Relaxed structures from a DFT study of these cases:
- tetraisopropoxohafnium adsorbed on methylated amorphous SiO2 (a model of SiOCH), with 2.8 Si-CH3 and 1.4 OH per nm²
- the reaction O-H* + Hf(OiPr)4 → O-Hf(OiPr)3* + iPrOH (Hf(OiPr)4 = tetraisopropoxohafnium) on methylated amorphous SiO2 (a model of SiOCH), with 2.8 Si-CH3 and 1.4 OH per nm²

They can include metastable forms and reference structures, such as a clean host or a free molecule. Learned potentials proposed many of the starting structures, and made any amorphous part.

A slab (C16H48HfO60Si29), relaxed in r2SCAN+rVV10 with the first 34 atoms held:
154
Lattice="12.0481 0 0 -0.1842 12.0409 0 0 0 35" pbc="T T F"
H 6.495 8.504 6
H 1.397 2.37 6.221
H 5.891 4.253 6.189
H 11.44 11.547 6.236
O 0.269 11.59 6.618
O 0.771 2.226 6.933
O 8.161 3.645 7.092
H 10.634 4.226 7.212
Si 6.606 3.958 7.436
Si 6.571 8.685 7.449
Si 0.771 0.764 7.654
O 7.192 10.182 7.744
H 2.94 4.14 7.884
Si 9.444 3.98 8.027
O 5.941 2.668 8.148
O 7.549 7.546 8.092
O 5.076 8.57 8.086
O 2.237 0.405 8.21
O 6.488 5.182 8.481
O 9.145 0.083 8.704
O 11.695 0.874 8.784
O 9.067 5.368 8.81
O 3.884 10.753 8.875
O 9.703 2.679 8.951
Si 7.654 6.183 8.968
Si 7.948 10.878 9
Si 3.326 0.06 9.346
Si 10.2 1.178 9.301
Si 4.285 9.267 9.312
O 8.806 9.659 9.647
O 2.968 8.441 9.835
O 6.863 11.426 10.101
O 5.329 9.28 10.562
O 2.308 11.819 10.685
Si 3.011 4.292 9.333
O 3.007 5.887 9.481
O 4.473 1.162 9.662
Si 5.37 2.512 9.676
O 4.379 3.739 9.992
O 1.792 3.591 10.149
O 7.303 6.452 10.517
Si 2.841 7.026 10.583
O 6.522 2.614 10.836
O 10.311 1.066 10.895
Si 9.184 9.485 11.222
O 1.398 6.795 11.29
O 10.649 10.036 11.535
O 11.706 3.229 11.558
O 4.117 7.044 11.597
Si 1.271 3.31 11.658
O 9.012 7.965 11.716
Si 7.082 11.478 11.714
Si 10.44 2.288 11.95
O 9.034 3.152 11.854
Si 7.675 7.08 11.949
Si 4.967 8.404 11.921
Si 1.985 0.292 12.12
O 7.942 0.84 12.08
Si 7.584 2.406 12.056
O 8.134 10.333 12.101
O 1.944 1.929 12.23
O 0.297 11.836 12.302
O 6.402 7.942 12.51
O 1.664 4.569 12.64
O 5.836 11.317 12.733
Si 1.154 6.123 12.753
Si 11.435 10.619 12.82
O 4.01 9.265 12.898
O 8.013 5.96 13.038
O 0.314 9.366 13.275
O 2.704 11.616 13.259
O 10.689 1.745 13.409
O 11.698 6.131 13.367
O 7.109 2.744 13.573
O 1.938 7.167 13.741
H 9.241 3.874 13.787
Si 3.356 10.303 13.964
O 10.494 11.244 13.983
Si 1.153 8.485 14.342
Si 5.973 11.248 14.393
H 6.952 9.044 14.452
H 3.382 1.774 14.559
H 0.497 1.859 14.606
Si 8.51 5.782 14.579
Si 10.512 0.693 14.725
O 9.185 4.295 14.656
H 8.216 10.243 14.692
H 4.366 3.186 14.946
Si 11.306 6.496 14.942
O 2.286 9.498 14.896
C 7.187 9.989 14.94
O 6.4 0.679 14.983
O 8.943 1.158 14.969
Si 7.495 1.882 14.953
H 2.603 3.315 14.992
O 9.716 6.825 14.963
O 4.508 10.815 14.951
O 0.036 1.3 15.238
C 3.448 2.651 15.203
H 6.224 5.522 15.424
O 0.077 7.863 15.382
C 7.107 6.087 15.726
H 6.853 7.149 15.692
H 11.421 4.186 15.787
H 10.017 9.53 15.928
H 7.098 9.851 16.02
H 0.878 5.084 16.1
C 11.834 5.15 16.084
O 10.656 0.086 16.415
C 7.231 2.82 16.511
H 6.353 3.461 16.462
H 8.55 11.462 16.548
C 3.441 2.236 16.663
H 4.286 1.555 16.838
H 8.096 3.425 16.775
H 7.35 5.834 16.759
O 2.258 1.531 16.954
C 9.9 9.835 16.966
H 11.503 5.362 17.103
C 9.489 11.29 17.073
Hf 0.515 0.806 17.282
H 7.059 2.088 17.304
H 3.272 10.73 17.308
H 4.456 4.006 17.4
H 9.141 9.196 17.424
H 2.688 4.088 17.461
H 10.848 9.677 17.481
C 3.55 3.43 17.598
H 1.337 9.22 17.686
O 0.749 11.135 18.03
C 3.016 10.398 18.314
C 1.545 10.03 18.4
C 9.325 11.735 18.512
H 9.276 0.759 18.57
O 11.822 1.973 18.603
H 3.569 3.105 18.639
H 3.641 9.538 18.564
H 0.7 4.393 19.049
H 3.238 11.207 19.015
H 8.513 11.172 18.976
H 10.237 11.544 19.083
H 10.618 3.229 19.639
C 11.585 2.723 19.77
H 0.077 9.335 19.824
C 1.141 9.576 19.793
C 0.621 3.773 19.942
H 1.586 3.287 20.107
H 1.706 8.691 20.092
H 1.335 10.373 20.515
H 10.7 1.07 20.849
H 0.405 4.416 20.798
C 11.5 1.8 20.974
H 0.395 1.261 21.095
H 11.308 2.371 21.885

A slab (C16H48HfO60Si29), relaxed in r2SCAN+rVV10 with the first 34 atoms held:
154
Lattice="12.0481 0 0 -0.1842 12.0409 0 0 0 35" pbc="T T F"
H 6.495 8.504 6
H 1.397 2.37 6.221
H 5.891 4.253 6.189
H 11.44 11.547 6.236
O 0.269 11.59 6.618
O 0.771 2.226 6.933
O 8.161 3.645 7.092
H 10.634 4.226 7.212
Si 6.606 3.958 7.436
Si 6.571 8.685 7.449
Si 0.771 0.764 7.654
O 7.192 10.182 7.744
H 2.94 4.14 7.884
Si 9.444 3.98 8.027
O 5.941 2.668 8.148
O 7.549 7.546 8.092
O 5.076 8.57 8.086
O 2.237 0.405 8.21
O 6.488 5.182 8.481
O 9.145 0.083 8.704
O 11.695 0.874 8.784
O 9.067 5.368 8.81
O 3.884 10.753 8.875
O 9.703 2.679 8.951
Si 7.654 6.183 8.968
Si 7.948 10.878 9
Si 3.326 0.06 9.346
Si 10.2 1.178 9.301
Si 4.285 9.267 9.312
O 8.806 9.659 9.647
O 2.968 8.441 9.835
O 6.863 11.426 10.101
O 5.329 9.28 10.562
O 2.308 11.819 10.685
Si 3.018 4.299 9.329
O 3.028 5.894 9.463
O 4.476 1.161 9.663
Si 5.369 2.512 9.672
O 4.382 3.74 9.993
O 1.796 3.611 10.145
O 7.306 6.467 10.517
Si 2.858 7.022 10.576
O 6.539 2.626 10.813
O 10.333 1.091 10.904
Si 9.215 9.479 11.206
O 1.416 6.786 11.284
O 10.699 10.018 11.454
O 11.729 3.271 11.553
O 4.139 7.034 11.584
Si 1.301 3.32 11.662
O 9.023 7.968 11.718
Si 7.102 11.457 11.714
Si 10.477 2.329 11.94
O 9.044 3.147 11.888
Si 4.962 8.408 11.922
Si 7.579 2.403 12.042
Si 7.673 7.1 11.951
Si 2.015 0.297 12.133
O 7.935 0.839 12.058
O 8.193 10.35 12.093
O 1.965 1.928 12.194
O 0.339 11.808 12.358
O 6.406 7.974 12.519
O 1.715 4.572 12.642
Si 1.185 6.118 12.75
Si 11.436 10.587 12.775
O 5.881 11.241 12.753
O 3.953 9.244 12.874
O 8.002 5.978 13.04
O 2.783 11.64 13.243
O 0.255 9.319 13.28
O 10.786 1.805 13.422
O 11.725 6.107 13.353
O 7.069 2.734 13.547
H 9.195 3.882 13.715
O 1.958 7.184 13.729
O 10.379 11.209 13.846
Si 3.362 10.306 13.955
Si 1.131 8.469 14.338
Si 5.993 11.211 14.418
Si 10.355 0.669 14.497
O 9.177 4.273 14.599
Si 8.517 5.766 14.571
H 7.099 9.08 14.687
O 8.802 0.995 14.819
H 3.653 1.919 14.838
H 8.306 10.359 14.75
O 6.257 0.69 14.947
Si 7.406 1.837 14.91
H 1.897 2.186 14.886
Si 11.326 6.432 14.934
O 2.226 9.55 14.883
O 9.739 6.785 14.966
O 4.56 10.665 14.952
C 7.298 10.088 15.055
H 6.249 5.46 15.432
O 0.1 7.797 15.383
C 2.824 2.277 15.454
H 2.987 3.335 15.678
C 7.119 6.044 15.733
H 6.838 7.1 15.71
O 11.271 0.794 15.807
H 11.393 4.119 15.778
H 0.89 4.952 16.001
C 11.852 5.069 16.049
H 7.249 10.073 16.147
H 11.398 11.982 16.194
H 4.202 8.349 16.289
O 2.528 0.097 16.407
C 7.29 2.756 16.493
H 6.385 3.361 16.546
H 10.255 9.219 16.451
C 2.734 1.468 16.733
H 8.158 3.386 16.667
H 2.531 6.574 16.697
H 7.376 5.788 16.762
O 11.856 10.428 16.83
H 4.84 1.207 17.034
H 11.595 5.297 17.087
H 4.153 6.015 17.139
H 1.864 1.818 17.308
H 7.233 2.011 17.291
C 3.862 8.152 17.317
C 10.725 9.703 17.316
H 9.379 11.409 17.252
C 3.358 6.72 17.394
Hf 1.703 10.609 17.401
C 3.983 1.59 17.589
O 2.81 9.036 17.617
H 4.173 2.632 17.86
H -0.118 7.988 17.851
H 5.872 7.763 18.023
C 9.737 10.662 17.961
H 5.343 9.447 18.197
C 5.023 8.406 18.265
C 11.175 8.634 18.3
H 8.874 10.111 18.344
H 3.002 6.5 18.403
H 3.87 1.012 18.509
H 10.332 8.015 18.614
H 10.214 11.182 18.796
H 11.598 9.103 19.195
O 1.564 11.318 19.17
H 4.717 8.205 19.295
H 3.644 10.34 20.487
C 1.804 11.464 20.549
H 2.503 0.384 20.692
H 0.031 0.263 20.892
H 2.217 9.378 20.887
C 2.704 10.344 21.041
H -0.049 10.559 21.177
C 0.478 11.51 21.29
H 2.924 10.46 22.104
H 0.637 11.69 22.355

A slab (C16H48HfO60Si29), relaxed in r2SCAN+rVV10 with the first 34 atoms held:
154
Lattice="12.0481 0 0 -0.1842 12.0409 0 0 0 35" pbc="T T F"
H 6.495 8.504 6
H 1.397 2.37 6.221
H 5.891 4.253 6.189
H 11.44 11.547 6.236
O 0.269 11.59 6.618
O 0.771 2.226 6.933
O 8.161 3.645 7.092
H 10.634 4.226 7.212
Si 6.606 3.958 7.436
Si 6.571 8.685 7.449
Si 0.771 0.764 7.654
O 7.192 10.182 7.744
H 2.94 4.14 7.884
Si 9.444 3.98 8.027
O 5.941 2.668 8.148
O 7.549 7.546 8.092
O 5.076 8.57 8.086
O 2.237 0.405 8.21
O 6.488 5.182 8.481
O 9.145 0.083 8.704
O 11.695 0.874 8.784
O 9.067 5.368 8.81
O 3.884 10.753 8.875
O 9.703 2.679 8.951
Si 7.654 6.183 8.968
Si 7.948 10.878 9
Si 3.326 0.06 9.346
Si 10.2 1.178 9.301
Si 4.285 9.267 9.312
O 8.806 9.659 9.647
O 2.968 8.441 9.835
O 6.863 11.426 10.101
O 5.329 9.28 10.562
O 2.308 11.819 10.685
Si 3.015 4.297 9.331
O 3.017 5.892 9.469
O 4.476 1.163 9.664
Si 5.369 2.515 9.671
O 4.383 3.743 9.992
O 1.8 3.599 10.149
O 7.303 6.47 10.515
Si 2.853 7.023 10.58
O 6.541 2.636 10.809
O 10.333 1.089 10.904
Si 9.215 9.479 11.207
O 1.412 6.787 11.292
O 10.702 10.012 11.456
O 11.735 3.26 11.56
O 4.136 7.036 11.586
Si 1.307 3.313 11.668
O 9.019 7.969 11.72
Si 7.104 11.463 11.712
Si 10.479 2.322 11.945
O 9.05 3.149 11.892
Si 7.667 7.103 11.95
Si 4.961 8.41 11.923
O 7.935 0.847 12.046
Si 7.582 2.411 12.038
Si 2.017 0.292 12.135
O 8.197 10.357 12.092
O 1.976 1.925 12.208
O 0.336 11.813 12.349
O 6.405 7.98 12.519
O 1.714 4.569 12.642
Si 1.179 6.112 12.755
Si 11.446 10.583 12.772
O 5.883 11.252 12.751
O 3.958 9.248 12.876
O 7.984 5.975 13.037
O 0.281 9.323 13.27
O 2.775 11.631 13.251
O 10.787 1.794 13.426
O 11.721 6.1 13.363
O 7.066 2.741 13.541
H 9.203 3.901 13.718
O 1.953 7.171 13.738
O 10.395 11.199 13.854
Si 3.359 10.297 13.967
Si 1.139 8.466 14.34
Si 5.993 11.225 14.414
Si 10.339 0.658 14.495
O 9.173 4.29 14.603
Si 8.504 5.78 14.569
H 7.076 9.09 14.731
H 8.303 10.351 14.693
O 8.777 0.968 14.775
O 6.241 0.705 14.946
Si 7.403 1.838 14.899
H 1.454 2.072 14.895
Si 11.305 6.456 14.933
O 9.719 6.816 14.939
O 2.243 9.523 14.891
C 7.305 10.109 15.049
O 4.563 10.674 14.951
H 3.803 1.258 15.205
O 0.081 7.82 15.375
H 2.537 3.349 15.476
H 6.233 5.502 15.45
C 2.068 2.396 15.736
C 7.122 6.062 15.748
O 11.196 0.801 15.839
H 11.401 4.148 15.795
H 6.861 7.122 15.755
H 3.668 7.385 16.049
C 3.13 1.364 16.063
H 0.839 5.05 16.13
C 11.798 5.119 16.091
H 7.302 10.139 16.141
H 11.341 11.996 16.234
O 2.526 0.104 16.285
C 7.352 2.753 16.488
H 6.53 3.465 16.531
H 10.286 9.259 16.454
H 1.402 2.546 16.589
H 8.286 3.277 16.676
H 7.39 5.78 16.767
O 11.832 10.517 16.889
H 5.203 9.155 17.007
H 4.41 2.732 17.145
H 11.448 5.343 17.102
H 2.398 6.69 17.07
C 3.431 7.041 17.058
C 3.946 1.754 17.283
H 7.193 2.017 17.279
H 4.087 6.2 17.299
C 10.715 9.745 17.338
H 9.334 11.422 17.269
H 4.735 1.02 17.463
Hf 1.664 10.783 17.461
O 2.673 9.183 17.819
H -0.093 8.059 17.874
C 5.02 8.749 18.004
C 9.675 10.658 17.968
C 3.615 8.171 18.061
H 3.3 1.799 18.163
H 5.768 7.981 18.215
C 11.178 8.681 18.319
H 8.809 10.073 18.289
H 10.344 8.039 18.613
H 5.133 9.554 18.734
H 10.095 11.157 18.844
H 0.992 2.146 18.908
H 3.431 7.778 19.072
H 11.598 1.169 19.201
H 11.577 9.15 19.225
O 1.513 11.629 19.166
C 0.451 1.577 19.665
C 1.315 0.45 20.209
H 0.154 2.259 20.465
H 2.233 0.877 20.637
H 11.533 11.281 20.891
C 0.417 11.692 21.287
H 1.042 10.865 21.624
H 0.362 0.282 22.145

A slab (C16H48HfO60Si29), relaxed in r2SCAN+rVV10 with the first 34 atoms held:
154
Lattice="12.0481 0 0 -0.1842 12.0409 0 0 0 35" pbc="T T F"
H 6.495 8.504 6
H 1.397 2.37 6.221
H 5.891 4.253 6.189
H 11.44 11.547 6.236
O 0.269 11.59 6.618
O 0.771 2.226 6.933
O 8.161 3.645 7.092
H 10.634 4.226 7.212
Si 6.606 3.958 7.436
Si 6.571 8.685 7.449
Si 0.771 0.764 7.654
O 7.192 10.182 7.744
H 2.94 4.14 7.884
Si 9.444 3.98 8.027
O 5.941 2.668 8.148
O 7.549 7.546 8.092
O 5.076 8.57 8.086
O 2.237 0.405 8.21
O 6.488 5.182 8.481
O 9.145 0.083 8.704
O 11.695 0.874 8.784
O 9.067 5.368 8.81
O 3.884 10.753 8.875
O 9.703 2.679 8.951
Si 7.654 6.183 8.968
Si 7.948 10.878 9
Si 3.326 0.06 9.346
Si 10.2 1.178 9.301
Si 4.285 9.267 9.312
O 8.806 9.659 9.647
O 2.968 8.441 9.835
O 6.863 11.426 10.101
O 5.329 9.28 10.562
O 2.308 11.819 10.685
Si 3.02 4.296 9.33
O 3.01 5.891 9.469
O 4.473 1.165 9.662
Si 5.37 2.514 9.672
O 4.39 3.748 9.99
O 1.811 3.587 10.147
O 7.301 6.462 10.514
Si 2.845 7.023 10.579
O 6.535 2.621 10.818
O 10.324 1.087 10.902
Si 9.191 9.481 11.219
O 1.402 6.788 11.286
O 11.732 3.26 11.53
O 10.662 10.033 11.511
O 4.13 7.033 11.583
Si 1.302 3.31 11.662
O 9.012 7.964 11.72
Si 7.088 11.473 11.714
Si 10.469 2.336 11.921
O 9.042 3.16 11.862
Si 7.667 7.088 11.95
Si 4.965 8.4 11.919
Si 7.586 2.41 12.041
Si 1.994 0.289 12.127
O 7.945 0.845 12.064
O 8.154 10.342 12.101
O 1.968 1.924 12.22
O 0.301 11.839 12.321
O 6.404 7.961 12.517
O 1.696 4.569 12.637
Si 1.158 6.113 12.749
O 5.849 11.296 12.739
Si 11.429 10.617 12.807
O 3.986 9.243 12.885
O 7.982 5.956 13.033
O 2.719 11.591 13.242
O 0.282 9.368 13.297
O 10.762 1.829 13.408
O 11.699 6.099 13.354
O 7.09 2.751 13.549
O 1.929 7.168 13.734
H 9.227 3.898 13.761
O 10.43 11.262 13.924
Si 3.342 10.275 13.961
Si 1.13 8.471 14.347
Si 5.956 11.261 14.403
Si 10.357 0.733 14.535
O 9.158 4.293 14.641
Si 8.488 5.784 14.573
H 7.068 9.123 14.608
H 8.262 10.409 14.765
O 6.245 0.732 14.948
O 8.802 1.015 14.865
Si 7.407 1.865 14.923
Si 11.285 6.465 14.925
O 9.7 6.827 14.925
O 2.271 9.477 14.898
O 4.513 10.748 14.945
H 1.477 2.642 15.007
C 7.247 10.115 15.025
H 3.335 0.999 15.121
O 0.057 7.827 15.367
H 6.213 5.527 15.46
H 2.95 3.388 15.635
H 11.485 4.14 15.735
C 7.105 6.087 15.744
H 6.852 7.149 15.732
C 2.178 2.643 15.845
H 0.127 0.793 15.881
O 11.207 0.984 15.871
C 2.796 1.273 16.032
C 11.778 5.128 16.088
H 7.162 10.056 16.112
O 1.754 0.306 16.225
H 0.814 5.151 16.223
H 10.102 9.298 16.348
C 7.277 2.787 16.505
H 6.41 3.446 16.529
H 1.635 2.941 16.744
H 8.171 3.367 16.715
H 7.373 5.822 16.768
H 4.786 9.079 16.846
H 2.734 7.605 16.876
H 4.579 1.943 17.05
H 11.324 5.287 17.069
C 3.768 1.23 17.199
H 4.214 0.236 17.289
H 7.151 2.042 17.295
O 11.685 10.149 17.287
C 10.409 9.551 17.37
H 9.365 11.448 17.381
H 11.283 7.63 17.795
Hf 1.203 11.126 17.756
C 4.838 9.009 17.934
C 2.778 7.565 17.967
H 8.424 10.086 18.032
C 9.419 10.533 17.974
H 3.257 1.482 18.134
H 9.551 7.737 18.175
H 5.479 8.166 18.205
C 10.501 8.276 18.192
O 2.656 9.953 18.205
H 3.342 6.676 18.257
H 1.76 7.472 18.35
H 5.29 9.926 18.317
C 3.441 8.824 18.505
H 11.878 2.474 18.624
H 9.735 10.794 18.987
H 1.492 2.822 19.133
H 10.744 8.517 19.231
O 1.01 0.193 19.27
C 0.503 2.526 19.484
H 3.51 8.748 19.6
H 10.502 0.789 19.928
C 0.556 1.171 20.174
H 0.139 3.295 20.169
C 11.246 0.776 20.727
H 1.279 1.216 21.001
H 11.099 11.813 21.153
H 10.929 1.472 21.506

A slab (C16H48HfO60Si29), relaxed in r2SCAN+rVV10 with the first 34 atoms held:
154
Lattice="12.0481 0 0 -0.1842 12.0409 0 0 0 35" pbc="T T F"
H 6.495 8.504 6
H 1.397 2.37 6.221
H 5.891 4.253 6.189
H 11.44 11.547 6.236
O 0.269 11.59 6.618
O 0.771 2.226 6.933
O 8.161 3.645 7.092
H 10.634 4.226 7.212
Si 6.606 3.958 7.436
Si 6.571 8.685 7.449
Si 0.771 0.764 7.654
O 7.192 10.182 7.744
H 2.94 4.14 7.884
Si 9.444 3.98 8.027
O 5.941 2.668 8.148
O 7.549 7.546 8.092
O 5.076 8.57 8.086
O 2.237 0.405 8.21
O 6.488 5.182 8.481
O 9.145 0.083 8.704
O 11.695 0.874 8.784
O 9.067 5.368 8.81
O 3.884 10.753 8.875
O 9.703 2.679 8.951
Si 7.654 6.183 8.968
Si 7.948 10.878 9
Si 3.326 0.06 9.346
Si 10.2 1.178 9.301
Si 4.285 9.267 9.312
O 8.806 9.659 9.647
O 2.968 8.441 9.835
O 6.863 11.426 10.101
O 5.329 9.28 10.562
O 2.308 11.819 10.685
Si 3.012 4.292 9.333
O 3.007 5.887 9.48
O 4.474 1.162 9.662
Si 5.371 2.511 9.676
O 4.38 3.739 9.992
O 1.793 3.591 10.15
O 7.305 6.451 10.517
Si 2.841 7.025 10.582
O 6.525 2.614 10.835
O 10.309 1.066 10.894
Si 9.183 9.486 11.223
O 1.398 6.793 11.292
O 10.643 10.045 11.539
O 11.706 3.229 11.554
O 4.117 7.043 11.596
Si 1.272 3.308 11.658
O 9.014 7.965 11.715
Si 7.08 11.477 11.714
O 9.035 3.148 11.869
Si 7.677 7.08 11.948
Si 4.969 8.402 11.92
Si 10.445 2.285 11.952
Si 1.987 0.292 12.121
O 7.942 0.838 12.079
Si 7.582 2.404 12.059
O 8.13 10.33 12.102
O 1.948 1.928 12.231
O 0.301 11.834 12.306
O 6.403 7.941 12.508
O 1.662 4.566 12.643
O 5.836 11.316 12.737
Si 1.152 6.12 12.753
Si 11.437 10.618 12.824
O 4.014 9.264 12.897
O 8.012 5.96 13.039
O 0.313 9.358 13.264
O 2.711 11.617 13.257
O 10.712 1.735 13.405
O 11.695 6.13 13.367
O 7.095 2.738 13.572
O 1.937 7.162 13.743
H 9.235 3.878 13.786
Si 3.359 10.302 13.962
O 10.506 11.238 14
Si 1.152 8.484 14.336
H 6.925 9.029 14.442
Si 5.974 11.241 14.396
Si 8.505 5.784 14.581
Si 10.513 0.693 14.725
H 3.188 1.65 14.741
H 0.479 1.884 14.653
O 9.172 4.293 14.658
H 8.211 10.201 14.688
O 8.943 1.164 14.947
Si 11.304 6.5 14.941
O 2.284 9.497 14.885
C 7.178 9.966 14.936
O 6.406 0.669 14.992
Si 7.492 1.88 14.951
H 4.296 2.996 14.992
H 2.553 3.288 15.035
O 9.713 6.826 14.963
O 4.507 10.811 14.954
O 0.019 1.31 15.272
C 3.338 2.572 15.302
H 6.212 5.549 15.415
O 0.072 7.87 15.378
C 7.104 6.093 15.729
H 6.868 7.159 15.716
H 11.384 4.203 15.83
H 7.088 9.82 16.015
H 0.873 5.066 16.073
C 11.832 5.161 16.089
H 10.091 9.516 16.085
O 10.619 0.1 16.431
H 6.41 3.52 16.443
C 7.239 2.818 16.513
H 8.529 11.422 16.461
C 3.314 2.296 16.794
H 8.135 3.361 16.809
H 7.342 5.817 16.757
H 4.108 1.57 17.027
H 11.542 5.404 17.115
C 9.888 9.879 17.091
C 9.425 11.32 17.071
O 2.084 1.714 17.158
H 6.991 2.094 17.293
Hf 0.314 1.019 17.398
H 4.501 4.005 17.394
H 2.755 4.29 17.384
H 9.117 9.243 17.533
C 3.531 3.556 17.615
H 1.34 9.173 17.648
H 2.686 10.317 17.552
H 10.799 9.787 17.686
C 2.062 9.74 18.239
H 9.027 0.877 18.396
O 11.455 2.353 18.428
O 0.481 11.522 18.498
C 9.123 11.866 18.452
H 3.487 3.334 18.681
H 2.7 9.034 18.775
H 8.294 11.306 18.891
H 0.91 4.462 18.963
H 10.52 3.999 19.149
H 9.987 11.766 19.113
C 1.351 10.667 19.208
H 3.118 0.072 19.356
C 11.251 3.252 19.493
C 0.504 3.955 19.838
H 0.732 10.067 19.89
C 2.327 11.498 20.025
H 1.241 3.224 20.18
H 9.729 2.034 20.431
H 0.35 4.691 20.63
H 2.99 10.859 20.611
H 1.974 0.117 20.708
C 10.674 2.511 20.688
H 11.373 1.737 21.015
H 10.502 3.197 21.52

A slab (C16H48HfO60Si29), relaxed in r2SCAN+rVV10 with the first 34 atoms held:
154
Lattice="12.0481 0 0 -0.1842 12.0409 0 0 0 35" pbc="T T F"
H 6.495 8.504 6
H 1.397 2.37 6.221
H 5.891 4.253 6.189
H 11.44 11.547 6.236
O 0.269 11.59 6.618
O 0.771 2.226 6.933
O 8.161 3.645 7.092
H 10.634 4.226 7.212
Si 6.606 3.958 7.436
Si 6.571 8.685 7.449
Si 0.771 0.764 7.654
O 7.192 10.182 7.744
H 2.94 4.14 7.884
Si 9.444 3.98 8.027
O 5.941 2.668 8.148
O 7.549 7.546 8.092
O 5.076 8.57 8.086
O 2.237 0.405 8.21
O 6.488 5.182 8.481
O 9.145 0.083 8.704
O 11.695 0.874 8.784
O 9.067 5.368 8.81
O 3.884 10.753 8.875
O 9.703 2.679 8.951
Si 7.654 6.183 8.968
Si 7.948 10.878 9
Si 3.326 0.06 9.346
Si 10.2 1.178 9.301
Si 4.285 9.267 9.312
O 8.806 9.659 9.647
O 2.968 8.441 9.835
O 6.863 11.426 10.101
O 5.329 9.28 10.562
O 2.308 11.819 10.685
Si 3.02 4.296 9.33
O 3.008 5.891 9.468
O 4.472 1.165 9.662
Si 5.37 2.514 9.672
O 4.39 3.749 9.99
O 1.811 3.586 10.147
O 7.301 6.461 10.515
Si 2.845 7.022 10.578
O 6.534 2.621 10.819
O 10.325 1.087 10.901
Si 9.192 9.481 11.219
O 1.403 6.788 11.287
O 11.732 3.261 11.531
O 10.663 10.032 11.51
O 4.13 7.033 11.581
Si 1.303 3.309 11.662
O 9.012 7.964 11.72
Si 7.088 11.472 11.714
Si 10.469 2.336 11.921
O 9.042 3.16 11.862
Si 4.966 8.399 11.918
Si 7.586 2.41 12.042
Si 7.667 7.088 11.95
Si 1.996 0.288 12.128
O 7.944 0.845 12.064
O 8.155 10.342 12.1
O 1.968 1.924 12.221
O 0.304 11.836 12.323
O 6.404 7.961 12.517
O 1.698 4.568 12.637
O 5.851 11.294 12.74
Si 1.161 6.112 12.75
Si 11.431 10.614 12.807
O 3.986 9.242 12.885
O 7.982 5.956 13.035
O 2.724 11.591 13.242
O 0.282 9.364 13.296
O 10.763 1.827 13.407
O 11.701 6.097 13.356
O 7.092 2.75 13.551
O 1.931 7.168 13.734
H 9.23 3.898 13.759
O 10.431 11.259 13.923
Si 3.344 10.274 13.962
Si 1.131 8.47 14.348
Si 5.958 11.259 14.404
Si 10.359 0.73 14.533
O 9.162 4.293 14.639
Si 8.491 5.782 14.573
H 7.066 9.119 14.619
H 8.264 10.404 14.755
O 6.246 0.731 14.949
O 8.803 1.01 14.863
Si 7.41 1.862 14.924
Si 11.286 6.464 14.926
O 9.701 6.827 14.925
O 2.269 9.48 14.897
O 4.516 10.744 14.946
H 1.48 2.641 14.989
C 7.251 10.115 15.025
H 3.342 1.003 15.116
O 0.06 7.825 15.368
H 6.229 5.496 15.486
H 2.95 3.393 15.615
H 11.483 4.14 15.738
C 7.11 6.082 15.748
H 6.833 7.138 15.713
C 2.179 2.648 15.828
H 0.132 0.797 15.873
O 11.211 0.983 15.868
C 2.799 1.28 16.024
C 11.776 5.128 16.09
H 7.176 10.065 16.114
O 1.757 0.313 16.216
H 0.811 5.15 16.23
H 10.101 9.297 16.35
C 7.289 2.779 16.51
H 6.424 3.44 16.544
H 1.634 2.949 16.724
H 8.186 3.357 16.715
H 7.393 5.848 16.776
H 2.817 7.644 16.852
H 4.834 9.155 16.919
H 4.576 1.958 17.046
H 11.317 5.289 17.069
C 3.766 1.243 17.194
H 4.214 0.251 17.291
H 7.167 2.031 17.298
O 11.688 10.155 17.277
C 10.413 9.556 17.369
H 9.368 11.451 17.376
H 11.286 7.635 17.795
Hf 1.198 11.142 17.752
C 2.807 7.595 17.943
C 4.851 9.064 18.007
H 8.432 10.093 18.042
C 9.426 10.54 17.974
H 3.251 1.499 18.126
H 9.559 7.747 18.19
C 10.51 8.285 18.196
O 2.652 9.978 18.218
H 3.359 6.705 18.255
H 1.772 7.496 18.275
H 5.494 8.224 18.282
H 5.277 9.979 18.423
C 3.438 8.852 18.525
H 11.878 2.515 18.608
H 9.749 10.808 18.982
H 1.498 2.839 19.114
H 10.764 8.53 19.232
O 0.989 0.218 19.256
C 0.505 2.556 19.467
H 3.47 8.757 19.62
H 10.487 0.832 19.899
C 0.541 1.201 20.157
H 0.154 3.33 20.153
C 11.224 0.821 20.704
H 1.26 1.24 20.988
H 11.066 11.862 21.14
H 10.907 1.527 21.474
